Relaxed crystal structures

YAgZnAs2 (P3m1), relaxed in r2SCAN+rVV10:
{"group": "P3m1", "cell": {"a": 4.195, "c": 6.835}, "sites": [["Y", "1a", 0, 0, 0], ["Ag", "1b", "1/3", "2/3", 0.3588], ["Zn", "1c", "2/3", "1/3", 0.6054], ["As", "1b", "1/3", "2/3", 0.7455], ["As", "1c", "2/3", "1/3", 0.2211]]}

LaAgHgAs2 (P3m1), relaxed in r2SCAN+rVV10:
{"group": "P3m1", "cell": {"a": 4.43, "c": 7.065}, "sites": [["La", "1a", 0, 0, 0], ["Ag", "1b", "1/3", "2/3", 0.3427], ["Hg", "1c", "2/3", "1/3", 0.6153], ["As", "1b", "1/3", "2/3", 0.7518], ["As", "1c", "2/3", "1/3", 0.2282]]}

LaAuCdAs2 (P3m1), relaxed in r2SCAN+rVV10:
{"group": "P3m1", "cell": {"a": 4.398, "c": 7.201}, "sites": [["La", "1a", 0, 0, 0], ["Au", "1b", "1/3", "2/3", 0.3017], ["Cd", "1c", "2/3", "1/3", 0.6145], ["As", "1b", "1/3", "2/3", 0.7542], ["As", "1c", "2/3", "1/3", 0.2417]]}

LaAuCdAs2 (P2/m), relaxed in r2SCAN+rVV10:
{"group": "P2/m", "cell": {"a": 7.611, "b": 4.383, "c": 7.147, "beta": 84.98}, "sites": [["La", "1a", 0, 0, 0], ["La", "1e", 0.5, 0.5, 0], ["Au", "2m", 0.3071, 0, 0.3176], ["Cd", "2n", 0.7932, 0.5, 0.3899], ["As", "2m", 0.6462, 0, 0.2497], ["As", "2n", 0.1411, 0.5, 0.2397]]}

LaAgCdSb2 (P3m1), relaxed in r2SCAN+rVV10:
{"group": "P3m1", "cell": {"a": 4.665, "c": 7.495}, "sites": [["La", "1a", 0, 0, 0], ["Ag", "1b", "1/3", "2/3", 0.3416], ["Cd", "1c", "2/3", "1/3", 0.6109], ["Sb", "1b", "1/3", "2/3", 0.7447], ["Sb", "1c", "2/3", "1/3", 0.2317]]}

LaCuZnP2 (P3m1), relaxed in r2SCAN+rVV10:
{"group": "P3m1", "cell": {"a": 4.039, "c": 6.766}, "sites": [["La", "1a", 0, 0, 0], ["Cu", "1b", "1/3", "2/3", 0.3493], ["Zn", "1c", "2/3", "1/3", 0.6089], ["P", "1b", "1/3", "2/3", 0.7154], ["P", "1c", "2/3", "1/3", 0.256]]}

LaCuZnAs2 (Cm), relaxed in r2SCAN+rVV10:
{"group": "Cm", "cell": {"a": 7.239, "b": 4.17, "c": 6.914, "beta": 88.87}, "sites": [["La", "2a", 0, 0, 0], ["Cu", "2a", 0.3249, 0, 0.3442], ["Zn", "2a", 0.6762, 0, 0.6097], ["As", "2a", 0.3402, 0, 0.7192], ["As", "2a", 0.6602, 0, 0.2532]]}
